Relaxed structures: Fm-3m Na2O(111) on I41/amd HfSiO4(100)

6 cells of Na2O(111) on 2 of HfSiO4(100), with [1-21] along [010]; the film is strained by +2.9% and −2.0% in the plane and −0.1% along its normal. The learned potential PET-MAD placed the film on the substrate, for up to three pairs of terminations. DFT then relaxed up to 6 Å on each side of the interface, with the rest of the substrate held and the rest of the film rigid, and the same atoms of each slab alone.

The interface (24 Hf, 72 Na, 132 O and 24 Si atoms), relaxed in r2SCAN+rVV10:
252
Lattice="0 6.557 0 -11.925 0 0 0 0 51.2" pbc="T T F"
O -6.214 0.001 6.605
O -0.252 0.001 6.605
O -7.203 3.277 6.605
O -1.241 3.277 6.605
O -8.563 1.182 7.659
O -2.6 1.182 7.659
O -10.816 2.094 7.657
O -4.853 2.094 7.657
Si -5.999 3.277 7.662
Si -0.037 3.277 7.662
O -10.817 4.462 7.656
O -4.854 4.462 7.656
O -8.564 5.371 7.656
O -2.601 5.371 7.656
Si -7.418 6.555 7.662
Si -1.455 6.555 7.662
Hf -8.875 3.277 7.839
Hf -2.912 3.277 7.839
Hf -10.506 6.556 7.839
Hf -4.543 6.556 7.839
O -6.978 3.279 9.011
O -1.015 3.279 9.011
O -6.438 6.555 9.01
O -0.475 6.555 9.01
O -9.338 3.279 9.858
O -3.375 3.279 9.858
O -10.043 6.555 9.859
O -4.08 6.555 9.859
Hf -5.984 0 11.062
Hf -0.022 0 11.062
O -7.882 1.214 11.073
O -1.919 1.214 11.073
O -11.498 2.063 11.074
O -5.535 2.063 11.074
Si -10.425 3.277 11.071
Hf -7.432 3.279 11.062
Si -4.463 3.277 11.071
Hf -1.469 3.279 11.062
O -11.497 4.492 11.075
O -5.534 4.492 11.075
O -7.881 5.342 11.073
O -1.919 5.342 11.073
Si -8.953 6.556 11.07
Si -2.991 6.556 11.07
O -10.021 0 12.285
O -4.058 0 12.285
O -9.358 3.279 12.285
O -3.395 3.279 12.285
O -6.376 0 13.137
O -0.414 0 13.137
O -7.039 3.279 13.137
O -1.077 3.279 13.137
Hf -10.434 0 14.351
Si -7.453 0 14.351
Hf -4.472 0 14.351
Si -1.491 0 14.351
O -8.53 1.213 14.351
O -2.567 1.213 14.351
O -10.848 2.065 14.351
O -4.886 2.065 14.351
Hf -8.944 3.279 14.351
Si -5.963 3.279 14.351
Hf -2.981 3.279 14.351
Si 0 3.279 14.351
O -10.848 4.492 14.351
O -4.886 4.492 14.351
O -8.53 5.344 14.351
O -2.567 5.344 14.351
O -6.376 0 15.564
O -0.414 0 15.564
O -7.039 3.279 15.564
O -1.077 3.279 15.564
O -10.021 0 16.416
O -4.058 0 16.416
O -9.358 3.279 16.416
O -3.395 3.279 16.416
Si -8.944 0 17.629
Hf -5.963 0 17.629
Si -2.981 0 17.629
Hf 0 0 17.629
O -7.867 1.213 17.629
O -1.904 1.213 17.629
O -11.511 2.065 17.629
O -5.549 2.065 17.629
Si -10.434 3.279 17.629
Hf -7.453 3.279 17.629
Si -4.472 3.279 17.629
Hf -1.491 3.279 17.629
O -11.511 4.492 17.629
O -5.549 4.492 17.629
O -7.867 5.344 17.629
O -1.904 5.344 17.629
O -10.021 0 18.842
O -4.058 0 18.842
O -9.358 3.279 18.842
O -3.395 3.279 18.842
O -6.376 0 19.694
O -0.414 0 19.694
O -7.039 3.279 19.694
O -1.077 3.279 19.694
O -8.513 1.212 20.92
O -2.543 1.231 20.901
O -10.861 2.057 20.907
O -4.885 2.072 20.912
Hf -8.953 3.277 20.895
Si -5.958 3.279 20.895
Hf -3.011 3.28 20.899
Si -0.002 3.275 20.894
O -10.857 4.489 20.904
O -4.888 4.487 20.901
O -8.512 5.343 20.918
O -2.545 5.324 20.885
Hf -10.405 6.553 20.878
Si -1.502 6.555 20.888
Si -7.409 6.556 20.957
Hf -4.485 6.556 20.98
O -7.033 3.285 22.124
O -1.081 3.275 22.126
O -0.414 6.54 22.111
O -6.336 0.002 22.164
O -10.006 6.542 22.935
O -3.865 6.53 22.944
O -9.407 3.264 22.956
O -3.447 3.319 23.01
Hf -7.484 3.273 24.096
Hf -1.5 3.261 24.114
Hf -11.861 6.531 24.085
O -7.936 1.226 24.241
O -7.901 5.32 24.229
Si -8.982 6.532 24.22
O -1.805 1.177 24.308
O -11.518 2.067 24.326
Si -10.38 3.251 24.273
Si -4.429 3.293 24.341
O -11.515 4.438 24.294
Si -2.957 6.547 24.261
O -5.56 2.101 24.374
O -1.805 5.354 24.379
O -5.587 4.455 24.51
Hf -6.01 0.026 24.662
O -10.148 6.517 25.348
O -3.202 3.247 25.41
O -9.234 3.265 25.402
O -4.002 6.542 25.468
O -6.593 0.129 26.444
Na -8.774 1.508 26.963
Na -3.868 1.677 27.05
Na -2.68 4.946 27.039
Na -10.201 4.835 27.104
Na -6.31 4.568 27.251
Na -0.296 1.509 27.495
O -0.322 3.662 28.195
O -2.309 0.447 28.318
O -10.327 0.422 28.398
O -8.203 3.659 28.375
O -4.415 3.692 28.37
Na -0.372 5.802 28.915
Na -10.235 2.664 29.022
Na -2.332 2.721 28.993
Na -6.324 2.677 29.086
Na -8.537 5.796 29.064
Na -4.093 5.82 29.112
Na -2.233 0.459 30.623
Na -0.343 3.676 30.612
Na -10.401 0.428 30.656
Na -8.318 3.635 30.689
Na -4.328 3.627 30.681
Na -6.338 0.337 30.961
O -6.322 2.515 31.471
O -10.307 2.598 31.493
O -2.341 2.602 31.474
O -8.293 5.844 31.466
O -4.362 5.853 31.451
O -0.374 5.858 31.487
Na -10.322 4.782 32.246
Na -2.334 4.787 32.236
Na -8.389 1.485 32.261
Na -4.267 1.484 32.257
Na -0.365 1.521 32.273
Na -6.327 4.68 32.271
Na -10.303 2.537 33.843
Na -6.328 2.537 33.843
Na -2.353 2.537 33.843
Na -8.316 5.815 33.843
Na -4.341 5.815 33.843
Na -0.366 5.815 33.843
O -8.316 1.452 34.63
O -4.34 1.452 34.63
O -0.365 1.452 34.63
O -10.303 4.73 34.63
O -6.328 4.73 34.63
O -2.353 4.73 34.63
Na -10.303 0.366 35.418
Na -6.328 0.366 35.418
Na -2.353 0.366 35.418
Na -8.316 3.645 35.418
Na -4.341 3.645 35.418
Na -0.366 3.645 35.418
Na -8.316 1.444 36.992
Na -4.341 1.444 36.992
Na -0.366 1.444 36.992
Na -10.303 4.722 36.992
Na -6.328 4.722 36.992
Na -2.353 4.722 36.992
O -10.303 0.359 37.779
O -6.328 0.359 37.779
O -2.353 0.359 37.779
O -8.316 3.637 37.779
O -4.34 3.637 37.779
O -0.365 3.637 37.779
Na -10.303 2.552 38.567
Na -6.328 2.552 38.567
Na -2.353 2.552 38.567
Na -8.316 5.83 38.567
Na -4.341 5.83 38.567
Na -0.366 5.83 38.567
Na -10.303 0.351 40.14
Na -6.328 0.351 40.14
Na -2.353 0.351 40.14
Na -8.316 3.63 40.14
Na -4.341 3.63 40.14
Na -0.366 3.63 40.14
O -10.299 2.537 40.925
O -6.324 2.537 40.925
O -2.349 2.537 40.925
O -8.312 5.816 40.925
O -4.337 5.816 40.925
O -0.361 5.816 40.925
Na -8.316 1.447 41.703
Na -4.341 1.447 41.703
Na -0.366 1.447 41.703
Na -10.303 4.726 41.703
Na -6.328 4.726 41.703
Na -2.353 4.726 41.703
Na -10.298 2.504 43.275
Na -6.323 2.504 43.275
Na -2.348 2.504 43.275
Na -8.311 5.783 43.275
Na -4.336 5.783 43.275
Na -0.36 5.783 43.275
O -8.312 1.417 44.078
O -4.337 1.417 44.078
O -0.361 1.417 44.078
O -10.299 4.696 44.078
O -6.324 4.696 44.078
O -2.349 4.696 44.078
Na -10.298 0.309 44.899
Na -6.323 0.309 44.899
Na -2.348 0.309 44.899
Na -8.311 3.588 44.899
Na -4.336 3.588 44.899
Na -0.361 3.588 44.899

The strained slab of Fm-3m Na2O(111) alone (72 Na and 36 O atoms), relaxed in r2SCAN+rVV10:
108
Lattice="0 6.557 0 -11.925 0 0 0 0 30.72" pbc="T T F"
Na -8.568 1.662 6.663
Na -4.592 1.662 6.662
Na -0.617 1.662 6.663
Na -10.555 4.941 6.663
Na -6.581 4.941 6.662
Na -2.604 4.94 6.663
O -10.555 0.559 7.473
O -6.58 0.559 7.472
O -2.605 0.558 7.473
O -8.567 3.838 7.473
O -4.592 3.837 7.472
O -0.617 3.837 7.473
Na -10.554 2.751 8.261
Na -6.579 2.751 8.26
Na -2.605 2.75 8.26
Na -8.567 6.029 8.261
Na -4.593 6.028 8.259
Na -0.618 6.029 8.261
Na -10.555 0.524 9.837
Na -6.58 0.525 9.838
Na -2.606 0.524 9.837
Na -8.566 3.802 9.838
Na -4.593 3.803 9.839
Na -0.618 3.802 9.838
O -10.555 2.713 10.63
O -6.579 2.714 10.63
O -2.605 2.714 10.63
O -8.567 5.992 10.63
O -4.592 5.992 10.63
O -0.617 5.992 10.63
Na -8.568 1.625 11.418
Na -4.592 1.626 11.418
Na -0.617 1.625 11.418
Na -10.555 4.904 11.417
Na -6.58 4.905 11.418
Na -2.604 4.904 11.418
Na -10.554 2.676 12.994
Na -6.579 2.676 12.994
Na -2.604 2.676 12.994
Na -8.567 5.955 12.994
Na -4.592 5.955 12.994
Na -0.617 5.955 12.994
O -8.567 1.591 13.781
O -4.592 1.591 13.781
O -0.617 1.591 13.781
O -10.554 4.87 13.781
O -6.579 4.87 13.781
O -2.604 4.87 13.781
Na -10.554 0.506 14.569
Na -6.579 0.506 14.569
Na -2.604 0.506 14.569
Na -8.567 3.784 14.569
Na -4.592 3.784 14.569
Na -0.617 3.784 14.569
Na -8.567 1.583 16.143
Na -4.592 1.583 16.143
Na -0.617 1.583 16.143
Na -10.554 4.862 16.143
Na -6.579 4.862 16.143
Na -2.604 4.862 16.143
O -10.554 0.499 16.93
O -6.579 0.499 16.93
O -2.604 0.499 16.93
O -8.567 3.777 16.93
O -4.592 3.777 16.93
O -0.617 3.777 16.93
Na -10.554 2.692 17.718
Na -6.579 2.692 17.718
Na -2.604 2.692 17.718
Na -8.567 5.97 17.718
Na -4.592 5.97 17.718
Na -0.617 5.97 17.718
Na -10.554 0.491 19.292
Na -6.579 0.491 19.292
Na -2.604 0.491 19.292
Na -8.567 3.769 19.292
Na -4.592 3.769 19.292
Na -0.617 3.769 19.292
O -10.55 2.677 20.076
O -6.575 2.677 20.076
O -2.6 2.677 20.076
O -8.563 5.955 20.076
O -4.588 5.955 20.076
O -0.613 5.955 20.076
Na -8.567 1.587 20.855
Na -4.592 1.587 20.855
Na -0.617 1.587 20.855
Na -10.554 4.865 20.855
Na -6.579 4.865 20.855
Na -2.604 4.865 20.855
Na -10.549 2.644 22.427
Na -6.574 2.644 22.427
Na -2.599 2.644 22.427
Na -8.562 5.923 22.427
Na -4.587 5.923 22.427
Na -0.612 5.923 22.427
O -8.563 1.557 23.23
O -4.588 1.557 23.23
O -0.613 1.557 23.23
O -10.55 4.836 23.23
O -6.575 4.836 23.23
O -2.6 4.836 23.23
Na -10.549 0.449 24.051
Na -6.574 0.449 24.051
Na -2.599 0.449 24.051
Na -8.562 3.728 24.051
Na -4.587 3.728 24.051
Na -0.612 3.728 24.051
